Relaxed surfaces of AcPd5Si (P4/mmm)

Miller indices refer to the conventional cell with roughly a = 4.1 Å, c = 7.3 Å. A slab's termination, or an adsorbate's site, needn't be the most stable one. Unless it was free, the lattice is the bulk crystal's, which may come from another functional.

A (112) slab (5 Ac, 25 Pd and 5 Si atoms), relaxed in r2SCAN:
35
Lattice="5.8382 0 0 0 9.3681 0 0 0 25.4887" pbc="T T F"
Ac 0 5.725 7.802
Pd 1.441 2.879 8.073
Pd 4.397 2.879 8.073
Pd 2.919 5.908 8.259
Si 0 0.947 8.417
Pd 1.465 8.384 8.529
Pd 4.373 8.384 8.529
Pd 1.502 1.145 10.307
Pd 4.336 1.145 10.307
Ac 2.919 3.933 10.413
Pd 0 3.98 10.373
Si 2.919 8.51 10.486
Pd 1.404 6.577 10.695
Pd 4.434 6.577 10.695
Pd 1.467 8.721 12.508
Pd 4.371 8.721 12.508
Ac 0 2.091 12.744
Pd 2.919 2.091 12.744
Si 0 6.775 12.744
Pd 1.467 4.83 12.981
Pd 4.371 4.83 12.981
Pd 1.404 6.974 14.794
Pd 4.434 6.974 14.794
Si 2.919 5.04 15.002
Pd 0 0.203 15.116
Ac 2.919 0.25 15.076
Pd 1.502 3.037 15.181
Pd 4.336 3.037 15.181
Pd 1.465 5.167 16.96
Pd 4.373 5.167 16.96
Si 0 3.235 17.072
Pd 2.919 7.643 17.23
Pd 1.441 1.304 17.416
Pd 4.397 1.304 17.416
Ac 0 7.826 17.687

A (321) slab (10 Ac, 50 Pd and 10 Si atoms), relaxed in r2SCAN with the first 26 atoms held:
70
Lattice="9.3681 0 0 0.2721 11.7819 0 0 0 26.8985" pbc="T T F"
Pd 0.872 4.29 11.508
Pd 4.857 3.75 11.646
Ac 3.911 8.805 11.859
Si 8.595 8.805 11.859
Pd 2.692 2.078 12.073
Pd 6.677 1.538 12.211
Pd 5.73 6.593 12.425
Pd 4.783 11.648 12.639
Pd 8.768 11.108 12.777
Si 2.865 4.381 12.991
Ac 7.549 4.381 12.991
Pd 6.602 9.436 13.204
Pd 1.219 8.897 13.342
Pd 9.368 2.17 13.556
Pd 8.421 7.225 13.77
Pd 3.038 6.685 13.908
Ac 2.091 11.74 14.122
Si 6.775 11.74 14.122
Pd 0.872 5.013 14.336
Pd 4.857 4.473 14.474
Pd 3.911 9.528 14.687
Pd 2.692 2.801 14.901
Pd 6.677 2.262 15.039
Si 1.046 7.316 15.253
Ac 5.73 7.316 15.253
Pd 4.511 0.589 15.467
Pd 8.593 11.438 7.636
Pd 4.991 8.832 8.274
Ac 2.122 10.145 8.28
Pd 2.914 7.141 8.69
Pd 9.188 4.577 8.751
Si 6.813 10.333 8.776
Pd 4.943 2.886 8.939
Pd 2.55 4.113 9.237
Pd 2.76 1.27 9.348
Ac 5.645 5.882 9.257
Pd 6.658 0.813 9.493
Si 1.161 6.018 9.835
Pd 4.729 10.977 9.899
Pd 8.839 10.38 10.072
Pd 7.258 3.578 10.205
Ac 0.058 1.602 10.331
Pd 6.653 8.639 10.473
Pd 1.203 8.267 10.581
Si 4.701 1.466 10.805
Pd 8.392 6.479 10.897
Pd 3.152 5.945 11.228
Pd 2.064 11.038 11.178
Pd 8.473 0.034 15.51
Pd 7.609 5.093 15.932
Pd 6.474 10.17 15.878
Pd 1.241 9.648 16.201
Si 4.66 2.87 16.304
Pd 8.456 7.835 16.55
Pd 2.98 7.506 16.618
Ac 9.311 2.722 16.718
Pd 2.134 0.791 16.924
Pd 0.807 5.72 17.128
Pd 4.922 5.134 17.192
Si 8.475 10.113 17.238
Pd 2.68 3.548 17.631
Pd 6.629 3.087 17.749
Pd 6.824 0.255 17.817
Ac 4.004 10.263 17.847
Pd 4.441 1.499 18.186
Si 2.864 5.786 18.253
Pd 0.447 11.558 18.314
Pd 6.735 8.995 18.414
Ac 7.433 5.997 18.794
Pd 4.654 7.292 18.816

A (101) slab (8 Ac, 40 Pd and 8 Si atoms), relaxed in r2SCAN:
56
Lattice="4.1282 0 0 0 16.8189 0 0 0 30.1863" pbc="T T F"
Pd 2.064 16.686 8.126
Pd 2.064 12.596 8.817
Pd 2.064 4.292 8.856
Pd 0 1.068 9.345
Pd 0 9.395 9.319
Ac 0 14.821 9.338
Ac 0 6.469 9.381
Si 2.064 2.137 9.875
Si 2.064 10.505 9.877
Pd 0 3.499 10.493
Pd 0 11.835 10.487
Pd 2.064 8.272 10.859
Pd 2.064 16.692 10.909
Pd 2.064 5.478 11.409
Pd 2.064 13.852 11.391
Pd 2.064 2.354 12.281
Pd 2.064 10.744 12.281
Pd 0 7.341 12.533
Pd 0 15.739 12.556
Si 2.064 0.121 13.31
Ac 0 4.4 13.275
Si 2.064 8.529 13.316
Ac 0 12.806 13.27
Pd 0 1.32 14.006
Pd 0 9.721 14.005
Pd 2.064 6.351 14.391
Pd 2.064 14.757 14.4
Pd 2.064 3.347 15.095
Pd 2.064 11.749 15.092
Pd 2.064 0.339 15.787
Pd 2.064 8.745 15.796
Pd 0 5.374 16.181
Pd 0 13.776 16.181
Ac 0 2.289 16.916
Si 2.064 6.567 16.871
Ac 0 10.695 16.911
Si 2.064 14.975 16.876
Pd 0 16.176 17.631
Pd 0 7.754 17.654
Pd 2.064 4.351 17.905
Pd 2.064 12.741 17.905
Pd 2.064 1.243 18.795
Pd 2.064 9.617 18.777
Pd 2.064 6.823 19.327
Pd 2.064 15.222 19.277
Pd 0 3.261 19.699
Pd 0 11.596 19.693
Si 2.064 4.59 20.31
Si 2.064 12.959 20.311
Ac 0 0.274 20.849
Ac 0 8.627 20.806
Pd 0 14.028 20.841
Pd 0 5.701 20.868
Pd 2.064 10.803 21.33
Pd 2.064 2.499 21.369
Pd 2.064 15.229 22.06

A (212) slab (14 Ac, 70 Pd and 14 Si atoms), relaxed in r2SCAN:
98
Lattice="11.0384 0 0 1.313 13.7219 0 0 0 27.3406" pbc="T T F"
Pd 11.84 13.221 8.126
Pd 7.801 6.7 8.416
Si 10.112 6.938 8.405
Ac 6.423 9.285 8.424
Ac 11.24 2.361 8.486
Pd 5.843 12.416 8.549
Pd 8.066 2.978 8.697
Pd 3.033 2.554 9.053
Pd 9.388 9.04 9.083
Pd 3.904 10.83 9.412
Pd 9.704 4.953 9.481
Pd 8.03 11.353 9.547
Pd 3.547 13.64 9.488
Pd 1.532 4.816 9.649
Si 7.029 4.846 9.703
Si 1.923 11.892 9.768
Ac 7.797 0.294 9.879
Pd 4.632 4.635 9.85
Pd 10.715 11.36 9.898
Ac 3.092 7.235 9.999
Pd 4.801 0.778 10.25
Pd 11.19 7.407 10.423
Pd 6.172 6.921 10.599
Pd 10.817 0.183 10.758
Pd 6.443 2.894 11.031
Pd 1.65 9.775 11.014
Pd 9.474 2.592 11.109
Si 3.924 2.747 11.246
Pd 4.842 9.212 11.255
Si 10.188 9.469 11.327
Pd 1.431 2.36 11.376
Pd 7.724 9.165 11.399
Ac 6.022 11.863 11.723
Pd 8.029 5.258 11.884
Pd 2.972 12.183 11.954
Pd 3.048 4.791 12.188
Ac 11.048 4.926 12.163
Pd 9.18 11.585 12.206
Pd 3.256 0.741 12.637
Pd 6.439 0.408 12.651
Pd 1.645 7.279 12.845
Pd 9.583 7.574 12.803
Si 0.801 0.486 12.93
Si 7.109 7.314 12.894
Pd 9.334 0.164 13.022
Pd 4.65 6.974 12.959
Pd 4.915 3.068 13.437
Pd 11.056 9.905 13.524
Ac 7.951 2.779 13.67
Ac 3.088 9.64 13.67
Pd 6.158 9.375 13.817
Pd 10.986 2.491 13.904
Pd 6.567 5.395 14.318
Si 4.061 5.073 14.41
Si 10.105 11.966 14.447
Pd 1.526 12.307 14.382
Pd 7.631 11.707 14.537
Pd 4.531 12.001 14.496
Pd 1.607 4.818 14.703
Pd 9.462 5.151 14.689
Pd 8.034 7.696 15.135
Ac 4.853 0.633 15.177
Pd 1.815 0.768 15.152
Pd 3.203 7.098 15.386
Pd 7.872 0.301 15.456
Ac 11.192 7.418 15.617
Pd 9.49 10.116 15.941
Pd 3.431 3.198 15.965
Si 7.026 9.812 16.014
Si 0.939 2.812 16.095
Pd 1.334 10.069 16.086
Pd 6.427 2.967 16.231
Pd 9.458 2.665 16.31
Pd 4.526 9.506 16.326
Pd 5.085 5.376 16.583
Pd 11.042 12.36 16.742
Pd 6.024 11.874 16.917
Pd 11.1 4.781 17.09
Ac 3.084 12.046 17.342
Pd 6.499 7.921 17.443
Pd 0.231 0.924 17.49
Ac 8.104 5.265 17.462
Si 8.872 0.713 17.637
Si 4.252 7.389 17.572
Pd 3.331 0.743 17.691
Pd 9.184 7.927 17.794
Pd 6.197 0.606 17.86
Pd 2.629 5.641 17.853
Pd 2.271 8.451 17.928
Pd 1.83 3.005 18.288
Pd 7.826 10.241 18.257
Pd 7.835 2.581 18.643
Pd 11.371 6.865 18.792
Ac 4.661 3.198 18.855
Ac 10.791 9.995 18.917
Si 7.102 12.343 18.936
Pd 9.413 12.581 18.925
Pd 5.374 6.059 19.214

A (211) slab (6 Ac, 30 Pd and 6 Si atoms), relaxed in r2SCAN with the first 16 atoms held:
42
Lattice="8.4094 0 0 4.0531 8.2936 0 0 0 26.2031" pbc="T T F"
Pd 7.396 1.523 11.142
Pd 4.398 0.933 11.48
Pd 2.998 4.699 11.699
Ac 8.409 4.11 12.037
Si 6.231 8.257 12.037
Pd 5.411 3.52 12.376
Pd 4.012 7.286 12.594
Pd 9.423 6.697 12.932
Pd 6.424 6.107 13.271
Pd 0.972 1.58 13.489
Ac 6.383 0.99 13.827
Si 4.205 5.137 13.827
Pd 3.384 0.401 14.166
Pd 10.394 4.167 14.384
Pd 7.396 3.578 14.723
Pd 4.398 2.988 15.061
Ac 8.617 1.951 8.239
Pd 3.046 2.831 8.34
Pd 3.153 0.083 8.579
Si 6.184 6.255 8.768
Pd 5.519 1.644 8.943
Pd 4.09 5.242 9.166
Pd 9.497 4.516 9.362
Pd 6.617 4.08 9.593
Ac 10.294 7.244 9.921
Pd 4.908 7.859 10.028
Si 4.249 3.122 10.337
Pd 7.453 6.646 10.737
Pd 1.941 2.063 10.802
Pd 11.367 6.745 15.143
Si 2.135 1.983 15.534
Pd 5.489 5.508 15.776
Ac 8.517 6.136 16.009
Pd 8.181 1.038 16.257
Pd 5.296 0.581 16.495
Pd 6.346 8.165 16.695
Pd 9.302 3.465 16.929
Si 4.216 7.163 17.107
Pd 3.258 5.008 17.347
Pd 3.335 2.254 17.553
Ac 6.185 3.12 17.685
Pd 5.859 6.028 18.406

A (113) slab (12 Ac, 60 Pd and 12 Si atoms), relaxed in r2SCAN:
84
Lattice="5.8382 0 0 0 22.8356 0 0 0 27.0385" pbc="T T F"
Ac 0 0.3 7.77
Pd 2.919 0.44 8.212
Pd 1.442 2.681 8.828
Pd 4.396 2.681 8.828
Pd 1.467 13.927 8.901
Pd 4.371 13.927 8.901
Si 0 4.613 9.12
Pd 1.475 6.504 9.107
Pd 4.363 6.504 9.107
Pd 1.443 17.724 9.084
Pd 4.395 17.724 9.084
Si 2.919 15.813 9.153
Ac 0 9.308 9.348
Ac 2.919 20.443 9.334
Pd 0 20.756 9.723
Pd 2.919 9.281 9.811
Pd 1.433 0.286 10.561
Pd 4.405 0.286 10.561
Pd 1.509 11.697 10.564
Pd 4.329 11.697 10.564
Si 2.919 2.284 10.757
Si 0 13.621 10.762
Pd 1.514 4.316 10.991
Pd 4.324 4.316 10.991
Pd 1.4 15.663 11.013
Pd 4.439 15.663 11.013
Ac 2.919 7.026 11.646
Pd 0 7.075 11.555
Ac 0 18.43 11.614
Pd 2.919 18.427 11.605
Pd 1.395 9.567 12.392
Pd 4.443 9.567 12.392
Pd 1.52 20.975 12.389
Pd 4.318 20.975 12.389
Si 0 0.055 12.598
Si 2.919 11.465 12.593
Pd 1.453 2.044 12.74
Pd 4.385 2.044 12.74
Pd 1.465 13.438 12.764
Pd 4.373 13.438 12.764
Ac 0 4.732 13.51
Pd 2.919 4.696 13.523
Pd 0 16.124 13.516
Ac 2.919 16.088 13.528
Pd 1.454 7.382 14.274
Pd 4.384 7.382 14.274
Pd 1.466 18.776 14.299
Pd 4.372 18.776 14.299
Si 0 9.355 14.445
Si 2.919 20.765 14.44
Pd 1.524 11.253 14.647
Pd 4.314 11.253 14.647
Pd 1.399 22.681 14.65
Pd 4.439 22.681 14.65
Pd 0 2.393 15.433
Ac 2.919 2.39 15.425
Ac 0 13.794 15.392
Pd 2.919 13.745 15.484
Pd 1.52 5.157 16.026
Pd 4.319 5.157 16.026
Pd 1.405 16.504 16.047
Pd 4.433 16.504 16.047
Si 2.919 7.199 16.276
Si 0 18.536 16.282
Pd 1.41 9.123 16.475
Pd 4.428 9.123 16.475
Pd 1.486 20.534 16.478
Pd 4.353 20.534 16.478
Pd 0 11.539 17.227
Pd 2.919 0.064 17.315
Ac 0 0.377 17.704
Ac 2.919 11.512 17.69
Si 0 5.007 17.886
Pd 1.444 14.316 17.931
Pd 4.395 14.316 17.931
Si 2.919 16.207 17.918
Pd 1.476 3.096 17.955
Pd 4.362 3.096 17.955
Pd 1.452 6.893 18.138
Pd 4.386 6.893 18.138
Pd 1.477 18.139 18.21
Pd 4.361 18.139 18.21
Pd 0 20.38 18.826
Ac 2.919 20.52 19.268

A (211) slab (12 Ac, 60 Pd and 12 Si atoms), relaxed in r2SCAN with the first 30 atoms held:
84
Lattice="9.231 0 0 1.8462 15.1109 0 0 0 26.5414" pbc="T T F"
Pd 0.923 1.579 11.48
Pd 6.462 9.134 11.48
Pd 8.308 4.014 11.819
Pd 4.616 11.569 11.819
Pd 1.846 6.925 12.037
Pd 7.385 14.48 12.037
Ac 3.692 1.805 12.376
Si 6.462 5.582 12.376
Ac 9.231 9.36 12.376
Si 2.769 13.138 12.376
Pd 1.846 4.24 12.714
Pd 7.385 11.795 12.714
Pd 4.616 7.15 12.932
Pd 10.154 14.706 12.932
Pd 6.462 2.03 13.271
Pd 2.769 9.586 13.271
Pd 4.616 4.465 13.609
Pd 10.154 12.021 13.609
Pd 7.385 7.376 13.827
Pd 3.692 14.931 13.827
Ac 9.231 2.256 14.166
Si 2.769 6.033 14.166
Ac 5.539 9.811 14.166
Si 8.308 13.589 14.166
Pd 7.385 4.691 14.504
Pd 3.692 12.246 14.504
Pd 4.616 0.046 14.723
Pd 10.154 7.602 14.723
Pd 2.769 2.481 15.061
Pd 8.308 10.037 15.061
Pd 10.459 14.219 7.792
Ac 1.855 0.694 8.515
Ac 7.375 8.228 8.574
Pd 9.422 6.071 8.676
Pd 5.726 13.616 8.655
Pd 7.001 4.766 8.918
Pd 3.292 12.335 8.86
Si 4.647 4.749 9.117
Si 10.164 12.249 9.089
Pd 9.442 3.333 9.278
Pd 5.723 10.887 9.285
Pd 2.814 6.183 9.51
Pd 8.327 13.724 9.507
Pd 4.531 0.995 9.711
Pd 10.068 8.569 9.696
Pd 2.88 3.408 9.94
Pd 8.394 10.94 9.934
Ac 7.359 1.462 10.201
Ac 3.641 9.044 10.246
Pd 5.523 6.598 10.37
Pd 1.848 14.126 10.422
Si 0.974 5.113 10.676
Si 6.494 12.678 10.678
Pd 5.56 3.768 11.075
Pd 8.244 6.719 11.138
Pd 1.863 11.321 11.065
Pd 4.562 14.274 11.135
Pd 0.987 4.897 15.403
Pd 6.515 12.453 15.406
Pd 7.368 0.294 15.477
Pd 3.671 7.847 15.466
Si 8.257 6.502 15.866
Si 4.583 14.049 15.864
Pd 9.229 12.601 16.119
Pd 3.708 5.017 16.172
Ac 5.59 2.572 16.295
Ac 1.872 10.154 16.341
Pd 0.837 0.675 16.607
Pd 6.351 8.208 16.601
Pd 8.394 3.047 16.845
Pd 4.7 10.62 16.83
Pd 6.417 5.433 17.032
Pd 2.75 13.002 17.034
Pd 3.508 0.729 17.256
Pd 9.02 8.282 17.263
Si 4.584 6.867 17.425
Si 10.144 14.477 17.452
Pd 2.23 6.849 17.623
Pd 7.785 14.391 17.681
Pd 9.04 5.544 17.865
Pd 5.351 13.11 17.886
Ac 1.856 3.388 17.968
Ac 7.376 10.922 18.027
Pd 9.85 12.508 18.75

A (111) slab (8 Ac, 40 Pd and 8 Si atoms), relaxed in r2SCAN:
56
Lattice="8.4094 0 0 -4.0531 10.9504 0 0 0 26.6471" pbc="T T F"
Si 1.914 0.712 8.459
Pd -0.167 1.624 8.888
Ac 4.303 4.724 8.873
Pd -3.085 9.597 8.88
Ac 2.266 10.14 8.871
Pd -1.152 4.269 8.978
Pd -2.091 6.938 8.996
Pd 5.427 1.99 9.332
Pd 3.467 7.502 9.328
Pd 2.384 2.521 9.833
Pd -0.6 10.599 9.845
Pd 1.368 5.187 9.874
Pd 0.378 7.912 9.892
Si 0.122 3.21 10.686
Si -1.863 8.591 10.698
Pd 7.321 1.112 11.435
Pd 4.266 9.401 11.436
Pd 6.264 3.929 11.486
Pd 5.293 6.57 11.493
Pd 3.395 4.359 11.836
Pd 1.383 9.857 11.854
Ac 4.363 1.616 12.006
Ac 2.313 7.078 11.972
Pd 1.333 2.062 12.482
Pd 0.294 4.801 12.528
Pd -0.696 7.506 12.543
Pd -1.685 10.251 12.493
Si 0.173 0.062 13.289
Si -1.897 5.526 13.358
Pd 6.392 0.786 14.119
Pd 3.328 9.032 14.104
Pd 5.353 3.525 14.165
Pd 4.318 6.287 14.154
Ac 2.323 3.972 14.641
Ac 0.32 9.46 14.675
Pd 3.291 1.228 14.811
Pd 1.25 6.681 14.793
Pd 0.422 1.659 15.161
Pd -0.635 4.476 15.212
Pd -1.633 7.137 15.211
Pd -2.66 9.968 15.155
Si 4.496 7.947 15.95
Si 6.564 2.378 15.961
Pd 5.318 0.4 16.773
Pd 4.302 3.066 16.815
Pd 3.233 5.939 16.802
Pd 2.255 8.626 16.755
Pd 1.259 3.597 17.315
Pd -0.835 9.036 17.319
Pd 7.838 1.319 17.67
Pd 4.724 9.6 17.651
Ac 2.383 0.864 17.774
Pd 6.853 3.963 17.759
Ac 0.367 6.397 17.776
Pd 5.718 6.941 17.767
Si 4.772 4.876 18.188

A (001) slab (2 Ac, 10 Pd and 2 Si atoms), relaxed in r2SCAN with the first 5 atoms held:
14
Lattice="4.1282 0 0 0 4.1282 0 0 0 28.1743" pbc="T T F"
Si 2.064 2.064 11.563
Pd 2.064 0 12.948
Pd 0 2.064 12.948
Ac 0 0 15.226
Pd 2.064 2.064 15.226
Ac 0 0 7.719
Pd 2.064 2.064 8.256
Pd 2.064 0 10.197
Pd 0 2.064 10.197
Pd 2.064 0 17.475
Pd 0 2.064 17.475
Si 2.064 2.064 18.916
Pd 2.064 0 20.195
Pd 0 2.064 20.195

A (201) slab (12 Ac, 60 Pd and 12 Si atoms), relaxed in r2SCAN with the first 32 atoms held:
84
Lattice="8.2565 0 0 0 15.2232 0 0 0 27.7206" pbc="T T F"
Pd 2.064 1.074 11.874
Pd 6.192 1.074 11.874
Pd 0 8.685 11.874
Pd 4.128 8.685 11.874
Si 2.064 10.018 12.249
Si 6.192 10.018 12.249
Pd 2.064 3.739 12.625
Pd 6.192 3.739 12.625
Pd 0 11.351 12.625
Pd 4.128 11.351 12.625
Ac 0 5.932 13.242
Ac 4.128 5.932 13.242
Pd 2.064 13.544 13.242
Pd 6.192 13.544 13.242
Pd 0 0.514 13.86
Pd 4.128 0.514 13.86
Pd 2.064 8.126 13.86
Pd 6.192 8.126 13.86
Si 2.064 1.847 14.236
Si 6.192 1.847 14.236
Pd 0 3.179 14.611
Pd 4.128 3.179 14.611
Pd 2.064 10.791 14.611
Pd 6.192 10.791 14.611
Pd 2.064 5.373 15.229
Pd 6.192 5.373 15.229
Ac 0 12.984 15.229
Ac 4.128 12.984 15.229
Pd 0 7.566 15.847
Pd 4.128 7.566 15.847
Pd 2.064 15.177 15.847
Pd 6.192 15.177 15.847
Pd 8.255 9.697 8.114
Pd 2.721 13.188 8.425
Pd 5.541 13.177 8.408
Si 1.896 10.997 8.484
Si 6.363 10.999 8.505
Pd 0.002 12.436 8.651
Pd 2.156 4.847 8.891
Pd 6.089 4.887 8.872
Ac 0.003 6.881 8.892
Ac 4.124 7.289 9.014
Pd 2.066 0.469 9.128
Pd 4.124 10.813 9.274
Pd 4.204 1.809 10.021
Pd 8.177 1.818 10.019
Pd 1.994 9.119 9.985
Pd 6.263 9.105 9.985
Si 2.074 2.921 10.304
Si 6.184 3.044 10.362
Pd 0.021 4.427 10.647
Pd 4.111 4.44 10.703
Pd 1.975 11.887 10.783
Pd 6.279 11.879 10.781
Ac 4.13 14.121 10.967
Ac 8.246 14.246 10.97
Pd 6.199 6.539 11.154
Pd 2.057 6.552 11.153
Si 2.054 8.925 16.142
Si 6.203 8.926 16.142
Pd 1.983 2.747 16.478
Pd 6.271 2.745 16.478
Pd 0 10.243 16.47
Pd 4.128 10.183 16.61
Pd 2.051 12.034 17.213
Pd 6.206 12.032 17.213
Pd 4.127 1.105 17.421
Ac 4.128 4.767 17.507
Ac 8.255 4.91 17.602
Pd 2.055 6.992 17.599
Pd 6.201 6.992 17.599
Pd 8.254 14.56 17.855
Si 1.855 0.865 18.075
Si 6.397 0.866 18.079
Pd 1.71 9.569 18.494
Pd 6.547 9.567 18.495
Pd 8.255 2.163 18.585
Pd 2.798 14.07 18.642
Pd 5.456 14.067 18.641
Pd 4.128 8.303 18.815
Pd 2.695 2.737 19.22
Pd 5.562 2.739 19.224
Ac 0 11.976 19.33
Ac 4.128 11.111 19.432

A (101) slab (4 Ac, 20 Pd and 4 Si atoms), relaxed in r2SCAN with the first 11 atoms held:
28
Lattice="4.1282 0 0 0 8.4094 0 0 0 29.5065" pbc="T T F"
Si 2.064 0.152 12.615
Ac 0 4.356 12.615
Pd 0 1.358 13.295
Pd 2.064 6.341 13.734
Pd 2.064 3.343 14.413
Pd 2.064 0.345 15.093
Pd 0 5.328 15.532
Ac 0 2.33 16.212
Si 2.064 6.534 16.212
Pd 0 7.741 16.891
Pd 2.064 4.315 17.33
Pd 2.064 4.288 8.193
Pd 0 0.997 8.656
Ac 0 6.455 8.732
Si 2.064 2.112 9.166
Pd 0 3.458 9.798
Pd 2.064 8.275 10.181
Pd 2.064 5.466 10.754
Pd 2.064 2.357 11.565
Pd 0 7.338 11.88
Pd 2.064 1.241 18.08
Pd 2.064 6.827 18.601
Pd 0 3.211 19.038
Si 2.064 4.573 19.707
Ac 0 0.275 20.137
Pd 0 5.644 20.193
Pd 2.064 2.453 20.711
Pd 2.064 6.857 21.393

A (113) slab (6 Ac, 30 Pd and 6 Si atoms), relaxed in r2SCAN with the first 14 atoms held:
42
Lattice="5.8382 0 0 2.9191 11.4178 0 0 0 26.2274" pbc="T T F"
Pd 4.379 7.283 11.646
Pd 7.298 7.283 11.646
Si 5.838 9.291 11.772
Pd 4.379 11.298 11.897
Pd 7.298 11.298 11.897
Ac 2.919 2.462 12.708
Pd 5.838 2.462 12.708
Pd 1.46 5.044 13.519
Pd 4.379 5.044 13.519
Si 2.919 7.052 13.645
Pd 4.379 9.06 13.77
Pd 7.298 9.06 13.77
Pd 2.919 0.223 14.581
Ac 5.838 0.223 14.581
Pd 1.493 0.286 8.087
Pd 4.346 0.286 8.086
Si 2.919 2.222 8.301
Pd 1.479 4.194 8.304
Pd 4.359 4.194 8.304
Ac 2.919 7.026 8.605
Pd 5.838 7.086 9.056
Pd 4.412 9.456 9.785
Pd 7.264 9.456 9.784
Si 0 -0.001 9.91
Pd 1.4 2.064 10.156
Pd 4.438 2.064 10.156
Pd 2.919 4.818 10.792
Ac 5.838 4.758 10.814
Pd 1.416 2.855 15.268
Pd 4.422 2.855 15.268
Si 5.838 4.886 15.498
Pd 4.351 6.892 15.643
Pd 7.325 6.892 15.643
Pd 2.919 9.31 16.475
Ac 5.838 9.52 16.789
Pd 1.411 0.744 17.172
Pd 4.427 0.745 17.173
Si 2.919 2.601 17.152
Pd 1.477 4.52 17.419
Pd 4.36 4.521 17.419
Pd 5.838 6.753 18.011
Ac 2.919 6.939 18.438
